Relaxed structures from a DFT study of Zr(NMe2)4 adsorbed on bare monoclinic HfO2(-111)

They can include metastable forms and reference structures, such as a clean host or a free molecule. Learned potentials proposed many of the starting structures, and made any amorphous part.

A slab (C8H24Hf36N4O72Zr), relaxed in r2SCAN+rVV10 with the first 36 atoms held:
145
Lattice="11.8704 0 0 -4.9449 11.0328 0 0 0 33" pbc="T T F"
O 7.925 3.174 5
O 2.319 6.852 5
O -3.286 10.529 5
O 10.59 0.415 5.448
O 4.985 4.093 5.448
O -0.62 7.771 5.448
O 4.385 0.5 5.553
O -1.22 4.177 5.553
O 5.045 7.855 5.553
O 8.164 0.628 5.949
Hf 9.442 2.306 5.904
O 2.559 4.306 5.949
Hf 3.837 5.984 5.904
O -3.046 7.983 5.949
Hf -1.768 9.662 5.904
O 1.771 1.988 6.135
O 8.036 5.665 6.135
O 2.431 9.343 6.135
Hf 3.791 2.556 6.16
Hf -1.815 6.234 6.16
Hf 4.451 9.911 6.16
Hf 6.25 0.095 6.445
Hf 0.579 0.316 6.425
Hf 0.645 3.773 6.445
Hf 6.844 3.994 6.425
Hf 6.91 7.45 6.445
Hf 1.239 7.671 6.425
O 5.826 2.099 6.943
O 0.221 5.776 6.943
O 6.486 9.454 6.943
O -0.571 2.208 7.154
O 5.695 5.886 7.154
O 0.089 9.564 7.154
O 8.513 3.061 7.492
O 2.908 6.738 7.492
O -2.697 10.416 7.492
O 3.741 2.887 8.123
O -1.88 6.581 8.129
O 4.4 10.24 8.134
O 6.635 0.179 8.499
O 1.028 3.843 8.496
O 7.306 7.542 8.503
O 0.231 0.25 8.738
O 6.499 3.946 8.729
O 0.885 7.636 8.73
Hf 5.491 2.023 9.025
Hf -0.136 5.717 9.047
Hf 6.157 9.371 9.039
O 4.21 0.435 9.216
O -1.389 4.098 9.194
O 4.878 7.788 9.189
Hf -0.285 2.23 9.259
Hf 5.987 5.926 9.27
Hf 0.37 9.608 9.313
O 9.636 1.662 9.549
Hf 8.543 3.537 9.493
Hf 2.932 7.22 9.481
Hf -2.67 10.876 9.504
O 4.051 5.356 9.573
O -1.569 9.037 9.597
Hf 8.376 0.078 9.733
Hf 2.767 3.77 9.711
Hf -2.814 7.423 9.779
O 1.774 1.823 10.047
O 2.424 9.194 10.047
O 8.023 5.516 10.068
O 1.639 5.617 10.222
O 7.218 1.911 10.274
O -3.988 9.271 10.327
O 4.533 2.91 10.619
O -1.125 6.541 10.628
O 5.173 10.232 10.652
O -0.295 2.639 11.267
O 6.015 6.429 11.278
O 0.421 10.111 11.328
O 8.83 3.536 11.595
O 3.233 7.268 11.617
O -2.368 10.903 11.682
O 2.411 3.724 11.772
O 3.079 11.027 11.834
O -3.144 7.368 11.901
Hf 1.381 1.797 12.303
Hf 7.612 1.994 12.319
Hf 7.681 5.458 12.336
Hf 1.988 5.691 12.285
Hf 2.055 9.113 12.273
O 0.842 7.469 12.372
Hf -3.601 9.35 12.39
O 0.215 0.112 12.642
Hf 4.475 3.303 12.565
O 6.5 3.792 12.607
O 0.061 5.082 12.604
Hf 5.114 10.575 12.618
Hf -1.117 6.837 12.718
Hf -1.211 3.457 12.84
O 5.721 1.472 12.898
Hf 5.079 7.155 12.866
O 6.353 8.837 12.878
Hf -0.607 10.975 12.934
O 9.46 1.583 13.238
O 3.264 1.809 13.182
O 3.89 5.284 13.185
O -2.364 5.274 13.317
O 3.901 9.044 13.33
O -1.732 8.955 13.402
O 0.339 2.633 13.756
O 6.592 6.27 13.772
O 0.897 9.739 13.857
H 1.399 5.385 14.613
H 1.849 7.149 14.566
N -0.227 6.746 14.867
C 1.184 6.403 15.015
H -3.356 7.663 15.022
H -3.118 10.81 15.009
N 3.917 0.089 15.168
H 2.294 1.458 15.3
Zr -0.415 8.976 15.43
C 2.542 0.419 15.539
H 4.606 2.066 15.529
H -0.704 4.773 15.489
H 5.857 0.809 15.597
H -2.021 5.943 15.681
H 2.467 10.115 15.73
C 4.816 1.028 15.838
C -0.947 5.815 15.755
C -3.426 8.075 16.031
H 7.668 8.862 16.02
H 1.484 6.336 16.067
N -2.158 8.575 16.506
H 2.368 0.262 16.608
H 8.055 7.266 16.667
H 3.184 8.842 16.726
C 2.391 9.605 16.691
H -0.647 5.954 16.801
H 4.697 0.985 16.93
N 1.08 9.007 16.853
H 2.604 10.329 17.492
C -2.28 9.009 17.885
H -3.138 9.687 18.02
C 1.015 8.266 18.098
H 1.82 7.518 18.16
H 0.064 7.739 18.198
H -1.387 9.545 18.217
H -2.437 8.159 18.569
H 1.126 8.927 18.972

A slab (C8H24Hf36N4O72Zr), relaxed in r2SCAN+rVV10 with the first 36 atoms held:
145
Lattice="11.8704 0 0 -4.9449 11.0328 0 0 0 33" pbc="T T F"
O 7.925 3.174 5
O 2.319 6.852 5
O -3.286 10.529 5
O 10.59 0.415 5.448
O 4.985 4.093 5.448
O -0.62 7.771 5.448
O 4.385 0.5 5.553
O -1.22 4.177 5.553
O 5.045 7.855 5.553
O 8.164 0.628 5.949
Hf 9.442 2.306 5.904
O 2.559 4.306 5.949
Hf 3.837 5.984 5.904
O -3.046 7.983 5.949
Hf -1.768 9.662 5.904
O 1.771 1.988 6.135
O 8.036 5.665 6.135
O 2.431 9.343 6.135
Hf 3.791 2.556 6.16
Hf -1.815 6.234 6.16
Hf 4.451 9.911 6.16
Hf 6.25 0.095 6.445
Hf 0.579 0.316 6.425
Hf 0.645 3.773 6.445
Hf 6.844 3.994 6.425
Hf 6.91 7.45 6.445
Hf 1.239 7.671 6.425
O 5.826 2.099 6.943
O 0.221 5.776 6.943
O 6.486 9.454 6.943
O -0.571 2.208 7.154
O 5.695 5.886 7.154
O 0.089 9.564 7.154
O 8.513 3.061 7.492
O 2.908 6.738 7.492
O -2.697 10.416 7.492
O 3.741 2.887 8.123
O -1.88 6.581 8.129
O 4.4 10.239 8.134
O 6.635 0.179 8.499
O 1.027 3.843 8.496
O 7.306 7.542 8.504
O 0.23 0.25 8.738
O 6.499 3.946 8.73
O 0.885 7.636 8.731
Hf 5.491 2.023 9.025
Hf -0.137 5.717 9.048
Hf 6.157 9.37 9.039
O 4.21 0.435 9.216
O -1.388 4.098 9.195
O 4.878 7.788 9.19
Hf -0.285 2.23 9.259
Hf 5.987 5.926 9.27
Hf 0.37 9.608 9.313
O 9.636 1.662 9.549
Hf 8.543 3.537 9.493
Hf 2.932 7.22 9.481
Hf -2.671 10.877 9.504
O 4.05 5.356 9.573
O -1.569 9.037 9.597
Hf 8.376 0.078 9.733
Hf 2.767 3.77 9.711
Hf -2.814 7.423 9.78
O 1.773 1.824 10.047
O 2.424 9.194 10.047
O 8.024 5.517 10.069
O 1.639 5.617 10.223
O 7.218 1.911 10.274
O -3.988 9.271 10.327
O 4.533 2.91 10.619
O -1.125 6.541 10.628
O 5.174 10.234 10.652
O -0.297 2.636 11.268
O 6.014 6.427 11.279
O 0.421 10.11 11.328
O 8.829 3.536 11.595
O 3.233 7.268 11.618
O -2.37 10.904 11.68
O 2.41 3.723 11.772
O 3.079 11.027 11.834
O -3.142 7.369 11.904
Hf 1.38 1.797 12.304
Hf 7.612 1.994 12.319
Hf 7.681 5.457 12.336
Hf 1.987 5.69 12.285
Hf 2.055 9.111 12.272
O 0.842 7.467 12.372
Hf -3.602 9.352 12.391
O 0.216 0.111 12.649
Hf 4.475 3.301 12.565
O 6.5 3.791 12.609
O 0.06 5.082 12.605
Hf 5.113 10.575 12.618
Hf -1.117 6.837 12.72
Hf -1.212 3.457 12.841
O 5.719 1.47 12.893
Hf 5.078 7.155 12.866
O 6.351 8.836 12.873
Hf -0.608 10.973 12.934
O 9.46 1.583 13.238
O 3.263 1.806 13.181
O 3.889 5.283 13.184
O 9.506 5.273 13.318
O 3.9 9.044 13.331
O -1.735 8.966 13.405
O 0.339 2.634 13.757
O 6.591 6.269 13.772
O 0.896 9.733 13.858
H 1.385 5.384 14.618
H 1.843 7.147 14.571
N -0.235 6.751 14.868
C 1.174 6.403 15.018
H -3.371 7.673 15.015
H -3.099 10.864 15.046
N 3.944 0.104 15.176
H 2.35 1.504 15.323
Zr -0.415 8.984 15.435
H 4.675 2.071 15.517
H -0.725 4.785 15.501
C 2.58 0.461 15.563
H 5.901 0.79 15.577
H -2.035 5.964 15.682
H 2.486 10.053 15.731
C 4.868 1.03 15.829
C -0.962 5.83 15.76
C -3.441 8.104 16.017
H 7.663 8.9 15.988
H 1.471 6.338 16.072
N -2.17 8.593 16.491
H 2.42 0.315 16.637
H 8.025 7.309 16.663
H 3.173 8.778 16.748
C 2.397 9.559 16.699
H -0.664 5.975 16.806
H 4.761 0.995 16.922
N 1.072 8.992 16.867
H 2.625 10.288 17.491
C -2.29 9.04 17.866
H -3.142 9.726 17.995
C 0.991 8.266 18.12
H 1.78 7.501 18.189
H 0.029 7.76 18.225
H -1.393 9.574 18.193
H -2.451 8.198 18.558
H 1.117 8.933 18.986

A slab (C8H24Hf36N4O72Zr), relaxed in r2SCAN+rVV10 with the first 36 atoms held:
145
Lattice="11.8704 0 0 -4.9449 11.0328 0 0 0 33" pbc="T T F"
O 7.925 3.174 5
O 2.319 6.852 5
O -3.286 10.529 5
O 10.59 0.415 5.448
O 4.985 4.093 5.448
O -0.62 7.771 5.448
O 4.385 0.5 5.553
O -1.22 4.177 5.553
O 5.045 7.855 5.553
O 8.164 0.628 5.949
Hf 9.442 2.306 5.904
O 2.559 4.306 5.949
Hf 3.837 5.984 5.904
O -3.046 7.983 5.949
Hf -1.768 9.662 5.904
O 1.771 1.988 6.135
O 8.036 5.665 6.135
O 2.431 9.343 6.135
Hf 3.791 2.556 6.16
Hf -1.815 6.234 6.16
Hf 4.451 9.911 6.16
Hf 6.25 0.095 6.445
Hf 0.579 0.316 6.425
Hf 0.645 3.773 6.445
Hf 6.844 3.994 6.425
Hf 6.91 7.45 6.445
Hf 1.239 7.671 6.425
O 5.826 2.099 6.943
O 0.221 5.776 6.943
O 6.486 9.454 6.943
O -0.571 2.208 7.154
O 5.695 5.886 7.154
O 0.089 9.564 7.154
O 8.513 3.061 7.492
O 2.908 6.738 7.492
O -2.697 10.416 7.492
O 3.726 2.904 8.129
O -1.866 6.562 8.134
O 4.401 10.242 8.123
O 6.632 0.166 8.495
O 1.04 3.863 8.504
O 7.295 7.534 8.499
O 0.234 0.268 8.73
O 6.489 3.958 8.731
O 0.89 7.606 8.737
Hf 5.468 2.04 9.048
Hf -0.109 5.693 9.039
Hf 6.152 9.378 9.025
O 4.216 0.42 9.194
O -1.387 4.111 9.192
O 4.87 7.79 9.214
Hf -0.278 2.247 9.27
Hf 5.975 5.931 9.313
Hf 0.374 9.586 9.259
Hf 8.537 3.542 9.481
Hf 2.935 7.2 9.503
O -1.574 9.018 9.55
Hf -2.667 10.893 9.494
O 9.655 1.678 9.572
O 4.037 5.359 9.6
Hf 8.372 0.091 9.711
Hf -2.835 7.434 9.734
Hf 2.791 3.744 9.779
O 8.029 5.517 10.046
O 2.433 9.178 10.046
O 1.758 1.839 10.068
O 7.244 1.937 10.221
O 1.617 5.594 10.322
O -3.992 9.266 10.275
O 4.478 2.86 10.631
O 5.194 10.266 10.619
O -1.092 6.559 10.65
O -0.252 2.74 11.28
O 6.028 6.439 11.327
O 0.365 9.996 11.268
O 8.839 3.59 11.617
O -2.381 10.893 11.597
O 3.233 7.227 11.679
O 8.015 0.044 11.771
O -3.187 7.348 11.836
O 2.462 3.692 11.902
Hf 1.417 1.782 12.341
Hf 7.592 2.01 12.281
O 6.445 3.789 12.35
Hf 7.653 5.434 12.273
Hf 2.039 9.152 12.306
Hf -3.599 9.349 12.321
Hf 2 5.673 12.385
O 0.236 0.113 12.618
O 5.669 1.408 12.618
Hf -1.156 6.895 12.617
Hf 5.136 10.653 12.565
Hf 4.489 3.167 12.721
O 0.874 7.464 12.656
Hf -0.552 10.814 12.842
Hf -1.189 3.474 12.863
O 0.077 5.155 12.852
Hf 4.993 7.293 12.934
O 6.379 8.822 12.888
O 9.494 1.603 13.184
O -1.75 8.939 13.237
O 3.921 9.162 13.182
O 3.244 1.6 13.321
O -2.37 5.363 13.336
O 3.869 5.292 13.398
O 0.326 2.596 13.775
O 0.998 9.987 13.758
O 6.485 6.032 13.859
H 7.485 3.453 14.516
H 7.019 1.701 14.639
N 5.415 3.09 14.868
C 6.82 2.733 15.007
H 1.885 5.316 14.982
H 2.499 7.365 15
N 4.613 7.469 15.171
H 4.898 1.113 15.444
Zr 5.168 5.306 15.448
H 3.116 8.95 15.439
H 5.417 9.408 15.493
C 3.27 7.877 15.584
H 6.598 8.079 15.562
C 4.689 2.154 15.742
H 3.617 2.319 15.691
H 8.225 5.299 15.653
C 5.576 8.364 15.814
H 1.56 3.86 15.909
C 1.988 4.871 15.975
H 7.137 2.708 16.057
N 3.365 4.858 16.399
H 1.35 5.464 16.65
H 3.085 7.629 16.637
C 8.002 5.543 16.692
H 5.017 2.25 16.785
N 6.573 5.534 16.947
H 8.432 6.537 16.888
H 5.468 8.347 16.907
H 8.534 4.828 17.338
C 3.433 4.306 17.743
H 2.926 3.331 17.8
H 4.465 4.149 18.063
C 6.301 5.989 18.296
H 2.949 4.966 18.48
H 5.234 6.156 18.453
H 6.814 6.941 18.497
H 6.646 5.269 19.053

A slab (C8H24Hf36N4O72Zr), relaxed in r2SCAN+rVV10 with the first 36 atoms held:
145
Lattice="11.8704 0 0 -4.9449 11.0328 0 0 0 33" pbc="T T F"
O 7.925 3.174 5
O 2.319 6.852 5
O -3.286 10.529 5
O 10.59 0.415 5.448
O 4.985 4.093 5.448
O -0.62 7.771 5.448
O 4.385 0.5 5.553
O -1.22 4.177 5.553
O 5.045 7.855 5.553
O 8.164 0.628 5.949
Hf 9.442 2.306 5.904
O 2.559 4.306 5.949
Hf 3.837 5.984 5.904
O -3.046 7.983 5.949
Hf -1.768 9.662 5.904
O 1.771 1.988 6.135
O 8.036 5.665 6.135
O 2.431 9.343 6.135
Hf 3.791 2.556 6.16
Hf -1.815 6.234 6.16
Hf 4.451 9.911 6.16
Hf 6.25 0.095 6.445
Hf 0.579 0.316 6.425
Hf 0.645 3.773 6.445
Hf 6.844 3.994 6.425
Hf 6.91 7.45 6.445
Hf 1.239 7.671 6.425
O 5.826 2.099 6.943
O 0.221 5.776 6.943
O 6.486 9.454 6.943
O -0.571 2.208 7.154
O 5.695 5.886 7.154
O 0.089 9.564 7.154
O 8.513 3.061 7.492
O 2.908 6.738 7.492
O -2.697 10.416 7.492
O 3.741 2.879 8.13
O -1.872 6.56 8.126
O 4.384 10.245 8.136
O 6.646 0.181 8.506
O 1.027 3.852 8.498
O 7.291 7.532 8.499
O 0.229 0.274 8.733
O 6.495 3.928 8.738
O 0.888 7.623 8.73
Hf 5.5 2.013 9.034
Hf -0.119 5.7 9.026
Hf 6.126 9.394 9.054
O 4.216 0.431 9.199
O -1.386 4.107 9.24
O 4.873 7.779 9.206
Hf -0.29 2.243 9.313
Hf 5.979 5.909 9.261
Hf 0.377 9.602 9.271
Hf 8.541 3.524 9.502
O 4.033 5.338 9.547
Hf 2.933 7.21 9.494
Hf -2.675 10.892 9.482
O 9.631 1.677 9.565
O -1.57 9.033 9.568
Hf 2.77 3.752 9.728
Hf -2.846 7.443 9.723
Hf 8.407 0.061 9.787
O 1.776 1.836 10.044
O 8.033 5.506 10.038
O 2.411 9.19 10.073
O 7.229 1.909 10.318
O 1.606 5.583 10.265
O -3.99 9.294 10.267
O 4.526 2.884 10.639
O -1.085 6.588 10.62
O 5.186 10.254 10.655
O -0.275 2.617 11.337
O 5.981 6.337 11.269
O 0.376 10.083 11.285
O 3.208 7.191 11.585
O -2.439 10.939 11.623
O 8.839 3.572 11.662
O 2.421 3.67 11.818
O -3.201 7.377 11.793
O 3.102 11.021 11.902
Hf 1.419 1.747 12.294
Hf 7.66 5.47 12.314
Hf 1.997 5.659 12.314
Hf 2.051 9.116 12.329
Hf -3.626 9.362 12.32
Hf 7.626 1.995 12.361
Hf 4.476 3.224 12.601
O 6.493 3.783 12.632
Hf -1.145 6.947 12.574
O 0.88 7.458 12.631
O 6.328 8.782 12.727
O 0.081 5.153 12.824
Hf 5.051 7.114 12.846
Hf 5.091 10.518 12.78
O 0.24 0.098 12.871
O 5.719 1.473 12.878
Hf -0.53 10.83 12.884
Hf -1.262 3.576 12.951
O 3.856 5.255 13.234
O -1.74 8.948 13.187
O 9.531 1.59 13.274
O 3.285 1.689 13.274
O -2.348 5.455 13.263
O 3.874 8.905 13.292
O 0.389 2.626 13.799
O 6.594 6.281 13.762
O 0.98 9.945 13.777
H 8.406 4.539 15.082
N 5.267 10.572 15.053
H 8.217 2.771 15.185
N 10.23 3.448 15.191
H 6.86 9.179 15.226
H 8.392 0.603 15.337
Zr -0.517 1.419 15.346
H -3.174 9.996 15.344
H -1.712 11.003 15.277
H 3.282 9.884 15.381
C 8.813 3.624 15.528
H 3.072 2.357 15.632
H 0.156 4.493 15.562
H 5.271 8.526 15.594
H -1.305 5.485 15.698
C 5.906 9.419 15.692
C 3.933 10.715 15.668
N 1.467 0.996 15.792
C -2.675 10.847 15.81
C -0.882 4.49 15.897
C 2.213 2.135 16.282
H 1.586 3.03 16.32
H 8.658 3.712 16.606
H 6.065 9.599 16.763
H -2.386 10.536 16.829
H 4.015 10.741 16.758
H -0.902 4.327 16.982
H 2.594 1.966 17.301
N 10.989 1.42 17.425
H 8.935 1.918 17.355
H 0.972 0.658 18.069
C 9.755 1.836 18.063
C 0.064 1.091 18.477
H 9.852 2.804 18.583
H 9.445 1.105 18.826
H 0.34 1.974 19.077
H 11.496 0.365 19.179
